Relaxed structures: P6/mmm TaB2(0001) on P6/mmm Li3N(10-10)

5 cells of TaB2(0001) on 3 of Li3N(10-10), with [1-100] along [1-21-3]; the film is strained by +4.6% and −3.0% in the plane and −0.6% along its normal. The learned potential PET-MAD placed the film on the substrate, for up to three pairs of terminations. DFT then relaxed up to 6 Å on each side of the interface, with the rest of the substrate held and the rest of the film rigid, and the same atoms of each slab alone.

The interface (40 B, 72 Li, 24 N and 20 Ta atoms), relaxed in r2SCAN+rVV10:
156
Lattice="3.6106 3.8532 0 -7.2212 3.8532 0 0 0 50.4" pbc="T T F"
Li 0.003 1.922 6.81
Li -3.608 5.775 6.81
Li 0.003 5.775 6.81
Li -5.412 3.852 7.81
Li -1.801 3.852 7.81
Li 1.809 3.852 7.81
N -1.806 1.925 7.863
N -5.417 5.778 7.863
N -1.806 5.778 7.863
Li -0.003 1.924 8.899
Li -3.614 5.777 8.899
Li -0.003 5.777 8.899
Li -1.811 1.928 9.922
Li 1.8 1.928 9.922
Li -1.811 5.781 9.922
Li 0.001 0.002 10.963
N -3.611 1.928 10.962
N 0 1.928 10.962
Li -3.61 3.855 10.963
Li 0.001 3.855 10.963
N -3.611 5.781 10.962
Li -1.805 1.927 11.988
Li 1.805 1.927 11.988
Li -1.805 5.78 11.988
Li -3.611 1.927 13.03
Li 0 1.927 13.03
Li -3.611 5.78 13.03
N -1.805 1.927 14.073
N 1.805 1.927 14.073
Li -5.416 3.853 14.073
Li -1.805 3.853 14.073
Li 1.805 3.853 14.073
N -1.805 5.78 14.073
Li -3.611 1.927 15.115
Li 0 1.927 15.115
Li -3.611 5.78 15.115
Li -1.805 1.927 16.157
Li 1.805 1.927 16.157
Li -1.805 5.78 16.157
Li 0 0 17.199
N -3.611 1.927 17.199
N 0 1.927 17.199
Li -3.611 3.853 17.199
Li 0 3.853 17.199
N -3.611 5.78 17.199
Li -1.805 1.927 18.242
Li 1.805 1.927 18.242
Li -1.805 5.78 18.242
Li -3.611 1.927 19.284
Li 0 1.927 19.284
Li -3.611 5.78 19.284
N -1.805 1.927 20.326
N 1.805 1.927 20.326
Li -5.416 3.853 20.326
Li -1.805 3.853 20.326
Li 1.805 3.853 20.326
N -1.805 5.78 20.326
Li -3.611 1.927 21.369
Li 0 1.927 21.369
Li -3.611 5.78 21.369
Li -1.805 1.927 22.411
Li 1.805 1.927 22.411
Li -1.805 5.78 22.411
Li 0 0 23.453
N -3.611 1.927 23.453
N 0 1.927 23.453
Li -3.611 3.853 23.453
Li 0 3.853 23.453
N -3.611 5.78 23.453
Li -1.805 1.927 24.496
Li 1.805 1.927 24.496
Li -1.805 5.78 24.496
Li -3.611 1.927 25.538
Li 0 1.927 25.538
Li -3.611 5.78 25.538
Li -5.253 3.826 26.12
Li 1.68 3.77 26.272
N -5.485 5.649 26.438
N -1.764 5.78 26.5
N -1.785 1.813 26.565
Li -1.77 3.816 26.67
Li -0.158 0.824 27.504
Li -3.819 5.535 27.677
Li -3.409 1.821 27.753
Li -2.119 6.834 28.1
Li 1.458 2.625 28.223
N -3.924 7.055 28.934
Li -1.295 2.18 29.007
Li 1.782 3.964 30.014
Li -0.591 4.341 30.04
Li 0.464 0.634 30.064
N -2.779 1.764 30.145
N 0.365 2.562 30.081
Li -3.472 3.486 30.067
Li -4.838 5.75 30.15
Li -2.656 6.186 30.213
Ta -2.724 1.781 32.022
Ta 0.243 2.53 31.983
Ta -4.87 4.08 32.493
Ta -2.032 4.844 32.522
Ta -4.122 7.156 32.539
B -1.03 1.268 33.889
B -1.482 3.023 33.882
B 1.369 3.837 33.917
B -0.283 4.308 33.908
B -0.746 6.098 33.939
B 0.649 0.775 33.977
B 1.836 2.044 33.95
B -3.165 3.507 33.977
B -3.688 5.374 34.01
B -2.448 6.628 34.01
Ta -2.7 1.764 35.614
Ta 0.178 2.523 35.622
Ta 3.072 3.3 35.639
Ta -4.869 4.069 35.63
Ta -1.98 4.841 35.631
B 0.663 0.74 37.254
B -1.017 1.238 37.254
B 1.872 2.009 37.254
B -1.503 3.052 37.254
B -3.183 3.55 37.254
B 1.385 3.823 37.254
B -0.295 4.321 37.254
B -3.67 5.364 37.254
B -0.781 6.135 37.254
B -2.461 6.633 37.254
Ta -2.704 1.76 38.899
Ta 0.184 2.53 38.899
Ta 3.073 3.301 38.899
Ta -4.871 4.072 38.899
Ta -1.982 4.842 38.899
B 0.663 0.741 40.527
B -1.017 1.235 40.526
B 1.871 2.006 40.526
B -1.504 3.053 40.527
B -3.184 3.547 40.526
B 1.385 3.824 40.527
B -0.295 4.318 40.526
B -3.67 5.365 40.527
B -0.781 6.136 40.527
B -2.462 6.63 40.526
Ta -2.704 1.756 42.153
Ta 0.184 2.527 42.153
Ta 3.073 3.297 42.153
Ta -4.87 4.068 42.153
Ta -1.982 4.838 42.153
B 0.663 0.744 43.772
B -1.013 1.229 43.771
B -1.504 3.056 43.772
B -3.18 3.541 43.771
B 1.385 3.826 43.772
B -0.291 4.311 43.771
B -3.67 5.367 43.772
B -5.346 5.853 43.771
B -0.781 6.138 43.772
B -2.457 6.623 43.771

The strained slab of P6/mmm TaB2(0001) alone (40 B and 20 Ta atoms), relaxed in r2SCAN+rVV10:
60
Lattice="3.6106 3.8532 0 -7.2212 3.8532 0 0 0 25.6" pbc="T T F"
Ta -2.692 1.674 7.172
Ta 0.196 2.445 7.172
Ta -4.859 3.986 7.172
Ta -1.97 4.757 7.172
Ta -4.136 7.069 7.172
B -1.005 1.149 8.664
B -1.491 2.969 8.664
B -3.171 3.461 8.664
B 1.398 3.74 8.663
B -0.283 4.232 8.664
B -6.546 4.511 8.664
B -3.657 5.281 8.664
B -5.338 5.773 8.664
B -0.769 6.052 8.664
B -2.449 6.544 8.664
Ta -2.692 1.674 10.317
Ta 0.196 2.445 10.318
Ta -4.859 3.986 10.317
Ta -1.97 4.757 10.317
Ta -4.136 7.069 10.317
B -1.005 1.153 11.969
B -1.491 2.966 11.969
B -3.171 3.464 11.969
B 1.397 3.737 11.969
B -0.283 4.235 11.969
B -6.546 4.508 11.969
B -3.657 5.278 11.969
B -5.337 5.776 11.969
B -0.769 6.049 11.969
B -2.449 6.547 11.969
Ta -2.692 1.674 13.614
Ta 0.196 2.445 13.614
Ta -4.859 3.986 13.614
Ta -1.97 4.757 13.614
Ta -4.136 7.069 13.614
B -1.005 1.15 15.241
B -1.491 2.968 15.242
B -3.172 3.462 15.241
B 1.397 3.738 15.242
B -0.283 4.232 15.241
B -6.546 4.509 15.242
B -3.658 5.279 15.242
B -5.338 5.774 15.241
B -0.769 6.05 15.242
B -2.449 6.544 15.241
Ta -2.692 1.671 16.868
Ta 0.197 2.441 16.868
Ta -4.858 3.982 16.868
Ta -1.97 4.753 16.868
Ta -4.136 7.065 16.868
B -1.001 1.143 18.485
B -1.491 2.97 18.487
B -3.167 3.455 18.485
B 1.397 3.741 18.487
B -0.279 4.226 18.485
B -6.546 4.511 18.487
B -3.658 5.282 18.487
B -5.334 5.767 18.485
B -0.769 6.053 18.487
B -2.445 6.538 18.485

The interface (40 B, 72 Li, 24 N and 20 Ta atoms), relaxed in r2SCAN+rVV10:
156
Lattice="3.6106 3.8532 0 -7.2212 3.8532 0 0 0 50.4" pbc="T T F"
Li 0.003 1.922 6.671
Li -3.608 5.775 6.671
Li 0.003 5.775 6.671
N -1.806 1.925 7.724
Li -5.412 3.852 7.671
Li -1.801 3.852 7.671
Li 1.809 3.852 7.671
N -5.417 5.778 7.724
N -1.806 5.778 7.724
Li -0.003 1.924 8.761
Li -3.614 5.777 8.761
Li -0.003 5.777 8.761
Li -1.811 1.928 9.783
Li 1.8 1.928 9.783
Li -1.811 5.781 9.783
Li 0.001 0.002 10.824
N -3.611 1.928 10.823
N 0 1.928 10.823
Li -3.61 3.855 10.824
Li 0.001 3.855 10.824
N -3.611 5.781 10.823
Li -1.805 1.927 11.849
Li 1.805 1.927 11.849
Li -1.805 5.78 11.849
Li -3.611 1.927 12.892
Li 0 1.927 12.892
Li -3.611 5.78 12.892
N -1.805 1.927 13.934
N 1.805 1.927 13.934
Li -5.416 3.853 13.934
Li -1.805 3.853 13.934
Li 1.805 3.853 13.934
N -1.805 5.78 13.934
Li -3.611 1.927 14.976
Li 0 1.927 14.976
Li -3.611 5.78 14.976
Li -1.805 1.927 16.019
Li 1.805 1.927 16.019
Li -1.805 5.78 16.019
Li 0 0 17.061
N -3.611 1.927 17.061
N 0 1.927 17.061
Li -3.611 3.853 17.061
Li 0 3.853 17.061
N -3.611 5.78 17.061
Li -1.805 1.927 18.103
Li 1.805 1.927 18.103
Li -1.805 5.78 18.103
Li -3.611 1.927 19.146
Li 0 1.927 19.146
Li -3.611 5.78 19.146
N -1.805 1.927 20.188
N 1.805 1.927 20.188
Li -5.416 3.853 20.188
Li -1.805 3.853 20.188
Li 1.805 3.853 20.188
N -1.805 5.78 20.188
Li -3.611 1.927 21.23
Li 0 1.927 21.23
Li -3.611 5.78 21.23
Li -1.805 1.927 22.272
Li 1.805 1.927 22.272
Li -1.805 5.78 22.272
Li 0 0 23.315
N -3.611 1.927 23.315
N 0 1.927 23.315
Li -3.611 3.853 23.315
Li 0 3.853 23.315
N -3.611 5.78 23.315
Li -1.805 1.927 24.357
Li 1.805 1.927 24.357
Li -1.805 5.78 24.357
Li -3.611 1.927 25.399
Li 0 1.927 25.399
Li -3.611 5.78 25.399
N -1.823 1.93 26.39
Li -5.482 3.855 26.419
Li -1.756 3.864 26.444
Li 1.77 3.848 26.465
N -5.401 5.761 26.47
N -1.858 5.797 26.465
Li -3.662 2.127 27.428
Li 0.008 1.798 27.467
Li -3.653 5.615 27.486
Li -1.85 2.007 28.499
Li -1.838 6.062 28.621
Li 1.74 2.113 28.748
Li -0.179 4.025 29.045
N -3.667 2.042 29.382
N -0.1 2.161 29.373
N -3.588 5.873 29.727
Li -3.755 3.783 30.159
Li 0.11 0.504 30.294
Li -2.025 2.081 30.71
Li -1.317 5.399 30.895
B -4.015 6.05 30.949
Li 0.662 2.92 30.978
B -4.741 6.374 32.4
B -0.418 1.674 32.509
B -3.794 2.72 32.483
B -5.42 3.346 32.549
B -0.893 3.463 32.498
B 1.989 4.295 32.481
B 0.316 4.739 32.508
B -5.924 5 32.486
B -2.538 3.825 32.579
Ta 0.827 2.949 34.115
Ta -4.217 4.518 34.145
Ta -1.403 5.285 34.056
Ta -2.085 2.164 34.172
Ta -3.516 7.61 34.151
B -0.392 1.664 35.736
B -3.768 2.715 35.72
B -5.437 3.232 35.718
B -0.882 3.482 35.715
B -2.554 3.985 35.736
B 2.004 4.241 35.736
B 0.3 4.748 35.715
B -5.927 5.03 35.735
B -3.036 5.808 35.697
B -4.728 6.303 35.731
Ta -2.08 2.194 37.367
Ta 0.808 2.964 37.367
Ta -4.247 4.506 37.367
Ta -1.358 5.276 37.367
Ta -3.524 7.588 37.367
B -0.393 1.672 39.012
B -3.768 2.715 39.011
B -5.448 3.213 39.012
B -0.879 3.486 39.011
B -2.559 3.984 39.012
B 2.01 4.256 39.011
B 0.329 4.755 39.012
B -5.934 5.027 39.011
B -3.045 5.798 39.011
B -4.725 6.296 39.012
Ta -2.08 2.192 40.649
Ta 0.808 2.963 40.649
Ta -4.247 4.504 40.649
Ta -1.358 5.274 40.649
Ta -3.524 7.586 40.649
B -0.394 1.67 42.317
B -3.769 2.713 42.317
B -5.449 3.212 42.317
B -0.88 3.484 42.317
B -2.561 3.982 42.317
B 2.008 4.254 42.317
B 0.328 4.753 42.317
B -5.935 5.025 42.317
B -3.047 5.796 42.317
B -4.727 6.294 42.317
Ta -2.08 2.191 43.867
Ta 0.808 2.961 43.867
Ta -4.247 4.503 43.867
Ta -1.358 5.273 43.867
Ta -3.525 7.585 43.867

The strained slab of P6/mmm TaB2(0001) alone (40 B and 20 Ta atoms), relaxed in r2SCAN+rVV10:
60
Lattice="3.6106 3.8532 0 -7.2212 3.8532 0 0 0 25.6" pbc="T T F"
B -0.54 1.724 7.097
B -3.911 2.758 7.097
B -5.595 3.265 7.097
B -1.023 3.529 7.097
B -2.707 4.035 7.097
B 1.867 4.3 7.097
B 0.182 4.806 7.097
B -6.078 5.07 7.097
B -3.188 5.841 7.097
B -4.873 6.347 7.097
Ta -2.225 2.241 8.745
Ta 0.663 3.011 8.745
Ta -4.392 4.553 8.745
Ta -1.503 5.324 8.745
Ta -3.67 7.635 8.745
B -0.541 1.723 10.343
B -3.909 2.759 10.343
B -5.596 3.264 10.343
B -1.021 3.529 10.343
B -2.708 4.035 10.343
B 1.868 4.3 10.343
B 0.181 4.806 10.343
B -6.076 5.071 10.343
B -3.187 5.841 10.343
B -4.874 6.347 10.343
Ta -2.225 2.241 11.987
Ta 0.663 3.012 11.987
Ta -4.392 4.553 11.987
Ta -1.503 5.324 11.987
Ta -3.67 7.636 11.987
B 1.142 1.221 13.632
B -0.538 1.719 13.632
B -3.913 2.763 13.632
B -5.593 3.261 13.632
B -1.024 3.533 13.632
B -2.704 4.031 13.632
B 1.864 4.304 13.632
B 0.184 4.802 13.632
B -3.191 5.845 13.632
B -4.871 6.343 13.632
Ta -2.225 2.239 15.269
Ta 0.663 3.01 15.269
Ta -4.392 4.551 15.269
Ta -1.503 5.322 15.269
Ta -3.67 7.634 15.269
B 1.141 1.219 16.937
B -0.54 1.718 16.937
B -3.914 2.76 16.937
B -5.595 3.259 16.937
B -1.026 3.531 16.937
B -2.706 4.03 16.937
B 1.863 4.302 16.937
B 0.182 4.8 16.937
B -3.192 5.843 16.937
B -4.872 6.342 16.937
Ta -2.226 2.238 18.488
Ta 0.663 3.008 18.488
Ta -4.392 4.55 18.488
Ta -1.504 5.32 18.488
Ta -3.67 7.632 18.488
